Relaxed surfaces of Al4Si (I4/m)

Miller indices refer to the conventional cell with roughly a = 6.4 Å, c = 3.9 Å. A slab's termination, or an adsorbate's site, needn't be the most stable one. Unless it was free, the lattice is the bulk crystal's, which may come from another functional.

A (121) slab (16 Al and 4 Si atoms), relaxed in r2SCAN:
20
Lattice="4.8569 0 0 2.339 6.9578 0 0 0 20.7723" pbc="T T F"
Al 3.235 0.011 6.914
Al 0.783 1.413 6.935
Al 3.189 2.806 6.925
Al 3.163 5.575 6.937
Si 5.617 4.236 7.014
Al 4.807 2.765 9.244
Al 4.774 5.572 9.246
Al 2.402 1.377 9.254
Al 2.366 4.183 9.251
Si 2.345 6.956 9.268
Al 4.014 1.364 11.519
Si 1.553 2.744 11.505
Al 3.981 4.127 11.527
Al 6.389 5.516 11.521
Al 3.948 6.934 11.528
Al 0.776 1.328 13.838
Al 5.592 4.124 13.835
Si 3.138 5.463 13.758
Al 5.567 6.893 13.848
Al 3.182 2.73 13.858

A (121) slab with O added as an adsorbate (32 Al, 1 O and 8 Si atoms), relaxed in r2SCAN with the first 20 atoms held:
41
Lattice="-2.5179 6.9578 0 -9.7137 0 0 0 0 20.7723" pbc="T T F"
Al -6.479 0.011 5.664
Al -1.622 0.011 5.664
Al -8.93 1.413 5.685
Al -4.074 1.413 5.685
Al -6.525 2.806 5.675
Al -1.668 2.806 5.675
Al -11.408 5.575 5.687
Al -6.551 5.575 5.687
Si -8.953 4.236 5.764
Si -4.096 4.236 5.764
Al -7.312 1.377 8.004
Al -2.455 1.377 8.004
Al -9.764 2.765 7.994
Al -4.907 2.765 7.994
Al -7.347 4.183 8.001
Al -2.491 4.183 8.001
Al -9.797 5.572 7.996
Al -4.94 5.572 7.996
Si -12.225 6.956 8.018
Si -7.368 6.956 8.018
Si -3.278 2.777 10.211
Al -10.576 4.128 10.244
Al -8.159 5.521 10.246
Al -5.679 1.358 10.255
Al -0.841 1.376 10.262
Si -8.151 2.728 10.263
Al -5.723 4.146 10.269
Al -3.332 5.525 10.263
Al -10.624 6.931 10.257
Al -5.759 6.92 10.256
Al -4.011 1.403 12.495
Al -9.012 4.196 12.538
Si -11.426 5.486 12.472
Al -9.016 1.368 12.623
Al -6.519 2.825 12.603
Al -1.655 2.786 12.616
Al -4.123 4.18 12.616
Si -6.633 5.454 12.616
Al -8.944 6.91 12.6
Al -4.167 6.929 12.608
O -7.338 1.36 13.36

A (121) slab with O added as an adsorbate (32 Al, 1 O and 8 Si atoms), relaxed in r2SCAN with the first 20 atoms held:
41
Lattice="-2.5179 6.9578 0 -9.7137 0 0 0 0 20.7723" pbc="T T F"
Al -6.479 0.011 5.664
Al -1.622 0.011 5.664
Al -8.93 1.413 5.685
Al -4.074 1.413 5.685
Al -6.525 2.806 5.675
Al -1.668 2.806 5.675
Al -11.408 5.575 5.687
Al -6.551 5.575 5.687
Si -8.953 4.236 5.764
Si -4.096 4.236 5.764
Al -7.312 1.377 8.004
Al -2.455 1.377 8.004
Al -9.764 2.765 7.994
Al -4.907 2.765 7.994
Al -7.347 4.183 8.001
Al -2.491 4.183 8.001
Al -9.797 5.572 7.996
Al -4.94 5.572 7.996
Si -12.225 6.956 8.018
Si -7.368 6.956 8.018
Si -3.273 2.768 10.063
Al -5.656 1.353 10.27
Al -0.814 1.385 10.282
Si -8.127 2.741 10.264
Al -10.547 4.132 10.273
Al -5.726 4.14 10.274
Al -8.146 5.523 10.295
Al -3.312 5.518 10.261
Al -5.733 6.94 10.296
Al -10.595 6.95 10.281
Si -11.295 5.56 12.463
Al -4.057 1.265 12.604
Al -8.904 1.364 12.637
Al -6.565 2.722 12.558
Al -1.524 2.778 12.613
Al -8.914 4.153 12.63
Al -4.213 4.19 12.585
Al -8.982 6.92 12.637
Al -4.052 6.865 12.592
Si -6.593 5.452 12.659
O -3.236 2.791 13.248
